Relaxed point defects in CaCuSi2 (P21/m)

Each is one defect in a periodic cell, named by the atoms that it adds and removes. Nearby atoms may have rearranged, and its site needn't be the most stable one. Unless it was free, the lattice is the bulk crystal's, which may come from another functional.

One Cu vacancy (Ca16Cu15Si32), relaxed in r2SCAN:
63
Lattice="8.3977 7.6933 0.0045 -16.7954 0 -0.0089 -10.2006 0 8.7225" pbc="T T T"
Si -10.464 2.888 0.651
Si -6.287 2.885 0.702
Si -2.1 2.882 0.658
Si 2.11 2.881 0.686
Si -6.288 6.736 0.681
Si -2.066 6.728 0.656
Si 2.11 6.732 0.707
Si 6.298 6.735 0.662
Ca -16.807 0.962 1.806
Ca -12.576 0.962 1.802
Ca -8.378 0.962 1.829
Ca -4.203 0.962 1.829
Ca -12.602 4.796 1.807
Ca -8.399 4.817 1.818
Ca -4.204 4.82 1.811
Ca -0.001 4.8 1.822
Cu -10.548 2.889 2.996
Cu -6.37 2.905 3.046
Cu -2.209 2.89 2.991
Cu -10.606 6.727 2.987
Cu -2.151 6.728 3.001
Cu -14.796 2.858 3.057
Cu 2.028 6.712 3.05
Cu -6.398 6.758 3.061
Si -16.906 2.852 4.283
Si -12.614 2.868 4.255
Si -8.451 2.904 4.292
Si -4.255 2.896 4.288
Si -12.652 6.72 4.284
Si -4.216 6.749 4.26
Si -0.054 6.713 4.296
Si -8.509 6.765 4.287
Si -10.144 0.962 4.425
Si -5.941 0.962 4.446
Si -10.152 4.816 4.418
Si -1.754 4.8 4.423
Si -18.454 0.962 4.471
Si -14.274 0.962 4.452
Si -14.322 4.796 4.45
Si -5.924 4.821 4.455
Cu -20.602 0.962 5.68
Cu -12.197 0.962 5.718
Cu -8.03 0.962 5.7
Cu -16.43 4.762 5.7
Cu -12.219 4.792 5.703
Cu -3.821 4.824 5.707
Cu -8.032 4.854 5.705
Ca -14.456 2.827 6.856
Ca -18.584 2.866 6.903
Ca -10.2 2.89 6.905
Ca -6.014 2.894 6.898
Ca -14.412 6.723 6.894
Ca -1.803 6.727 6.91
Ca -10.187 6.751 6.908
Ca -6.059 6.79 6.861
Si -24.917 0.962 8.05
Si -20.723 0.962 8.038
Si -12.312 0.962 8.049
Si -20.727 4.816 8.037
Si -12.329 4.801 8.041
Si -16.525 0.962 8.095
Si -16.521 4.8 8.066
Si -8.123 4.817 8.07
